Relaxed surfaces of LaSrAlTiO6 (P4bm)

Miller indices refer to the conventional cell with roughly a = 5.4 Å, c = 7.8 Å. A slab's termination, or an adsorbate's site, needn't be the most stable one. Unless it was free, the lattice is the bulk crystal's, which may come from another functional.

A (100) slab (4 Al, 4 La, 24 O, 4 Sr and 4 Ti atoms), relaxed in r2SCAN:
40
Lattice="5.4248 0 0 0 7.751 0 0 0 26.3985" pbc="T T F"
O 1.574 1.844 8.111
O 3.759 5.911 8.115
Sr 2.689 3.811 8.994
La 2.668 0.148 9.087
O 0.023 3.89 9.085
O 0.023 0.006 9.202
Ti 5.179 5.797 9.168
Al 0.21 1.994 9.276
O 3.98 1.939 10.199
O 1.645 5.849 10.17
O 1.243 1.925 10.75
O 4.339 5.828 10.79
O 2.746 0.035 11.782
Al 2.718 1.972 11.85
Ti 2.61 5.769 11.784
La 5.394 0.11 11.856
Sr 5.4 3.804 11.867
O 2.718 3.878 11.858
O 1.123 5.904 12.944
O 4.203 1.88 13.017
O 1.49 1.88 13.381
O 3.836 5.904 13.455
La 2.682 0.11 14.542
Al 0.006 1.972 14.549
Sr 2.688 3.804 14.531
O 0.006 3.878 14.541
O 0.034 0.035 14.617
Ti 5.323 5.769 14.614
O 3.956 1.925 15.649
O 1.627 5.828 15.609
O 1.267 1.939 16.2
O 4.357 5.849 16.228
Al 2.923 1.994 17.122
O 2.736 0.006 17.196
Ti 2.467 5.797 17.231
La 5.38 0.148 17.312
O 2.735 3.89 17.313
Sr 5.402 3.811 17.404
O 4.286 1.844 18.287
O 1.046 5.911 18.284

A (111) slab (6 Al, 6 La, 36 O, 6 Sr and 6 Ti atoms), relaxed in r2SCAN with the first 24 atoms held:
60
Lattice="7.6718 0 0 3.8359 8.6483 0 0 0 26.0136" pbc="T T F"
Sr 1.918 0.83 11.258
Sr 5.754 0.83 11.258
O 3.836 5.275 11.318
O 7.672 5.275 11.318
O 9.59 6.974 12.087
O 4.183 2.72 12.193
O 7.325 2.72 12.193
O 5.754 6.917 12.202
Al 3.836 7.009 12.176
Al 7.672 7.009 12.176
O 3.836 0.078 13.026
O 7.672 0.078 13.026
La 5.754 4.534 13.091
La 9.59 4.534 13.091
O 1.918 2.023 13.601
Ti 3.836 1.778 13.867
Ti 7.672 1.778 13.867
O 3.771 6.095 13.864
O 7.736 6.095 13.864
O 5.754 1.715 14.223
Sr 5.754 7.777 14.696
Sr 9.59 7.777 14.696
O 3.836 3.573 14.756
O 7.672 3.573 14.756
Sr 1.994 2.499 8.016
O 3.941 7.072 8.147
O 6.31 8.563 8.152
O 8.046 4.558 8.747
O 3.461 4.348 8.767
O 9.484 8.527 8.758
Al 11.259 8.623 8.894
Al 3.944 0.142 8.998
O 7.827 1.666 9.326
La 5.653 6.288 9.355
La 9.702 6.089 9.599
O 3.786 1.756 9.668
O 5.776 3.75 10.186
Ti 3.908 3.542 10.334
Ti 7.673 3.639 10.289
O 7.568 7.725 10.411
O 3.916 7.902 10.53
O 1.888 3.419 10.749
O 5.759 5.301 15.514
Al 3.799 5.298 15.598
O 9.559 5.262 15.634
O 3.583 1 15.669
Al 7.677 5.311 15.677
O 8.096 1.115 15.981
La 5.79 2.925 16.404
O 3.844 7.016 16.366
O 7.401 7.079 16.705
La 1.978 3.054 16.753
O 3.996 4.308 17.232
Ti 3.899 0.199 17.271
O 7.514 4.237 17.274
Ti 11.37 8.54 17.313
O 5.734 0.494 17.451
Sr 5.605 5.979 18.069
O 2.991 1.339 18.208
O 4.65 8.147 18.678

A (211) slab (10 Al, 10 La, 60 O, 10 Sr and 10 Ti atoms), relaxed in r2SCAN with the first 36 atoms held:
100
Lattice="9.4608 0 0 -3.2396 10.4135 0 0 0 27.2301" pbc="T T F"
La 0.127 4.163 11.423
O 3.861 6.854 11.423
O -0.613 7.108 11.502
O 5.456 1.558 11.712
Ti 6.291 3.306 11.946
Al 4.723 8.482 11.965
O 7.293 4.956 12.241
O 7.932 2.326 12.544
Sr 3.091 2.392 12.504
O 2.306 4.91 12.503
O 6.292 7.545 12.537
O 0.661 9.819 12.451
O 5.469 10.18 12.464
La 1.682 7.473 12.581
Al 0.057 1.379 13.123
Ti -1.614 6.616 13.104
O 1.626 0.442 13.695
La 6.477 0.369 13.739
O 0.75 3.06 13.739
O 0.027 5.636 13.702
Sr 4.647 5.702 13.662
O 3.913 8.331 13.7
O 5.738 3.314 13.818
O -0.894 8.178 14.027
Al 1.613 4.689 14.28
Ti -0.059 9.926 14.261
O 4.182 1.162 14.556
O 8.656 1.116 14.818
O 7.011 6.025 14.766
O 2.358 6.387 14.78
Sr 6.202 9.012 14.82
La 8.033 3.679 14.896
O 3.181 3.751 14.852
O 1.582 8.946 14.86
Ti 4.736 2.823 15.419
Al 3.168 7.999 15.438
O 6.667 3.574 7.455
O 4.997 8.627 7.737
O 1.117 6.971 7.912
O 2.594 2.238 7.963
Sr -0.152 10.19 7.998
La 1.866 4.578 8.122
Ti 7.931 3.773 8.594
Al 6.364 9.009 8.711
O -1.552 8.131 8.837
O 0.087 2.881 8.866
O 0.74 0.244 9.004
Sr 4.784 2.845 8.974
O 3.8 5.488 9.03
La 3.282 7.961 9.025
O 5.709 0.457 9.155
O -1.01 5.441 9.156
Ti 0.059 7.121 9.405
Al 1.621 1.867 9.555
O 0.935 8.755 9.875
O 7.084 3.171 10.116
O 3.147 0.882 10.22
O 2.326 3.548 10.218
O 1.475 6.006 10.269
Sr 6.241 6.212 10.284
O 5.518 8.685 10.264
La 8.024 0.814 10.351
Ti 4.788 0.012 10.715
Al 3.159 5.176 10.836
O 0.726 1.714 11.292
O 4.773 4.239 11.296
O 3.188 9.433 11.318
Sr -1.608 9.466 11.432
O 6.41 1.896 15.92
O 4.736 7.06 15.943
Sr 1.464 1.923 15.974
O 0.803 4.536 15.954
La -0.016 6.943 16.034
O 3.859 9.672 16.098
O -0.694 10.021 16.119
O 5.437 4.327 16.35
Al 7.958 0.914 16.698
Ti 6.236 6.184 16.817
O 2.287 7.638 17.047
O -2.289 7.862 16.978
O 3.952 2.148 17.129
O -0.763 2.663 17.146
Sr 3.156 5.261 17.124
O -1.519 5.099 17.254
O -3.183 10.365 17.297
La 1.762 10.161 17.437
Al 0.163 4.268 17.628
Ti -1.522 9.527 17.65
O -0.03 8.398 18.114
O 6.903 0.867 18.238
O 1.653 3.304 18.239
La 6.364 3.137 18.267
O 5.37 6.083 18.35
O 0.884 5.801 18.372
Sr 4.586 8.531 18.412
Al 1.38 7.461 18.647
O 2.536 0.459 18.766
Ti 3.029 2.238 18.755
O 2.424 8.585 19.411
O 4.415 2.899 19.621

A (001) slab (4 Al, 4 La, 24 O, 4 Sr and 4 Ti atoms), relaxed in r2SCAN with the first 20 atoms held:
40
Lattice="5.4248 0 0 0 5.4248 0 0 0 29.2445" pbc="T T F"
O 1.402 1.311 11.687
O 4.114 1.402 11.687
O 1.311 4.023 11.687
O 4.023 4.114 11.687
Al 0 0 11.758
Al 2.712 2.712 11.758
Sr 2.712 0 13.564
Sr 0 2.712 13.564
O 0 0 13.673
O 2.712 2.712 13.673
Ti 0 0 15.571
Ti 2.712 2.712 15.571
O 3.823 1.111 15.672
O 1.111 1.602 15.672
O 4.314 3.823 15.672
O 1.602 4.314 15.672
O 0 0 17.574
O 2.712 2.712 17.574
La 2.712 0 17.696
La 0 2.712 17.696
Ti 0 0 8.014
O 3.993 1.281 7.963
O 1.281 1.431 7.963
Ti 2.712 2.712 8.014
O 4.144 3.993 7.963
O 1.431 4.144 7.963
O 0 0 9.843
O 2.712 2.712 9.843
La 2.712 0 9.945
La 0 2.712 9.945
O 1.408 1.304 19.401
O 4.121 1.408 19.401
O 1.304 4.016 19.401
O 4.016 4.121 19.401
Al 0 0 19.585
Al 2.712 2.712 19.585
Sr 2.712 0 21.291
Sr 0 2.712 21.291
O 0 0 21.428
O 2.712 2.712 21.428
